Relaxed structures from a DFT study of interstitial H in amorphous Ga-Zn oxide (Ga:Zn = 5:1)

They can include metastable forms and reference structures, such as a clean host or a free molecule. Learned potentials proposed many of the starting structures, and made any amorphous part.

A periodic cell (Ga60O102Zn12), relaxed in r2SCAN:
174
Lattice="12.8299 0 0 0 12.8299 0 0 0 12.8299" pbc="T T T"
Ga 5.571 3.689 0.044
O 9.992 12.314 0.036
O 9.493 8.48 0.124
O 10.103 4.681 0.272
O 12.163 6.486 0.329
O 2.974 3.203 0.401
O 0.157 3.91 0.379
Ga 5.526 6.919 0.458
Ga 0.183 2.086 0.561
Ga 11.186 8.07 0.575
O 4.108 0.623 0.7
O 4.764 5.218 0.742
O 12.793 11.391 0.791
O 4.237 8.138 0.896
O 11.358 1.449 0.976
Ga 8.559 4.09 1.025
Ga 2.94 4.998 1.033
Ga 7.144 1.292 1.114
Ga 3.796 11.758 1.148
O 5.514 10.996 1.216
O 8.788 2.26 1.326
Ga 11.724 4.955 1.349
Ga 8.759 11.36 1.295
O 5.896 2.602 1.456
Ga 8.381 8.295 1.54
Ga 11.437 12.432 1.451
Ga 3.234 1.839 1.644
O 1.431 1.252 1.696
O 6.862 7.183 1.653
O 1.498 8.075 1.81
Zn 0.857 10.003 2.022
O 2.742 10.593 2.011
O 7.532 12.624 2.075
O 7.885 9.944 2.244
O 11.36 8.652 2.355
O 10.245 11.359 2.444
Zn 3.796 9.023 2.546
Zn 10.281 2.169 2.627
O 9.153 6.967 2.633
O 8.014 4.519 2.664
O 2.305 5.268 2.706
O 11.221 3.81 2.796
Ga 6.45 11.113 2.898
O 12.244 6.065 2.968
Ga 1.161 6.739 3.029
O 12.056 0.278 3.196
Zn 6.4 3.512 3.166
Ga 7.445 6.211 3.217
O 3.729 2.491 3.26
Ga 0.95 0.807 3.493
Ga 10.733 7.299 3.504
O 4.641 12.429 3.537
Ga 10.94 10.157 3.685
O 12.782 10.36 3.726
O 5.223 9.899 3.802
O 5.955 5.182 3.92
O 6.515 1.845 4.09
O 1.04 2.481 4.149
Zn 2.394 3.862 4.073
O 9.543 1.177 4.17
Ga 4.758 1.29 4.233
Ga 11.747 4.649 4.378
O 4.315 7.429 4.371
Ga 7.83 0.665 4.543
O 7.237 11.746 4.55
O 10.124 8.767 4.614
O 2.604 9.834 4.553
O 1.915 12.496 4.626
Ga 11.018 0.234 4.748
O 1.417 7.249 4.746
O 7.27 7.422 4.652
Ga 3.937 11.158 4.677
O 10.639 6.053 4.954
Ga 1.084 10.859 5.022
Ga 4.768 5.784 5.102
Ga 5.8 8.603 5.076
O 0.633 4.687 5.263
O 10.704 11.352 5.32
Ga 2.908 8.22 5.395
O 3.579 4.454 5.575
Ga 8.592 8.404 5.578
O 11.332 3.34 5.748
O 12.307 0.866 5.844
Ga 0.331 2.727 5.832
O 4.195 1.56 5.968
O 7.172 9.488 6.017
Ga 1.135 6.104 6.41
O 4.485 8.944 6.431
Ga 7.27 11.411 6.413
Zn 2.637 0.452 6.457
O 7.521 0.539 6.455
O 3.869 11.62 6.47
Ga 4.313 3.202 6.706
Ga 10.807 6.639 6.669
O 0.833 10.527 6.783
O 5.347 6.193 6.894
O 2.557 7.26 6.943
O 12.533 7.329 6.934
O 6.205 3.422 7.025
O 1.404 1.863 7.091
O 9.48 7.819 7.08
Ga 10.553 11.203 7.178
Ga 10.605 3.515 7.444
O 8.782 10.847 7.356
Ga 7.382 2.018 7.501
Ga 0.077 9.015 7.528
O 8.401 5.492 7.61
Ga 12.602 0.82 7.685
Ga 6.69 5.164 7.657
Ga 4.524 10.337 7.817
O 9.092 2.53 7.895
O 10.967 5.258 7.893
Ga 4.151 7.286 7.904
O 1.073 5.042 7.961
O 6.3 10.917 8.04
O 11.342 9.81 8.104
O 11.013 12.696 8.098
O 11.744 2.353 8.485
O 3.846 3.419 8.503
Ga 7.754 9.762 8.51
Ga 8.986 6.801 8.793
O 0.949 12.694 8.8
O 7.435 7.957 8.93
Ga 2.482 4.728 9.034
O 4.51 8.738 8.974
O 1.191 9.121 8.989
Ga 1.563 10.902 9.041
Zn 9.903 1.157 9.087
O 6.495 1.727 9.185
Zn 12.223 6.005 9.202
O 3.405 11.272 9.15
O 3.468 6.254 9.336
Ga 5.392 3.198 9.527
O 6.31 4.775 9.487
O 10.611 7.449 9.533
Ga 10.579 9.245 9.724
Zn 2.158 7.647 9.934
O 8.877 9.97 9.961
O 8.777 12.799 10.15
Zn 5.946 8.157 10.181
Zn 12.054 2.653 10.351
O 8.93 5.564 10.435
O 0.682 6.536 10.499
Ga 1.178 0.306 10.595
Ga 7.096 0.596 10.567
O 1.903 3.848 10.611
O 11.881 4.555 10.683
Ga 3.953 12.103 10.717
O 2.947 0.889 10.784
O 10.087 2.552 10.937
O 11.094 10.582 10.95
O 1.101 11.329 10.906
Ga 7.216 5.431 10.983
O 5.774 12.191 10.966
Ga 10.133 4.425 11.25
Ga 9.358 11.342 11.218
O 4.825 3.059 11.28
Ga 3.012 2.639 11.441
O 0.319 1.573 11.55
Ga 0.654 5.045 11.634
O 6.138 6.764 11.553
O 5.524 9.377 11.593
O 2.321 8.512 11.656
Ga 12.632 10.599 11.971
O 7.463 1.345 12.158
O 3.551 11.095 12.2
Ga 3.81 9.245 12.274
Ga 6.193 10.894 12.32
Zn 9.621 1.417 12.437
O 7.98 10.945 12.438
O 7.279 4.313 12.467
O 12.607 8.866 12.496
O 1.982 5.922 12.67
Ga 1.145 7.6 12.81
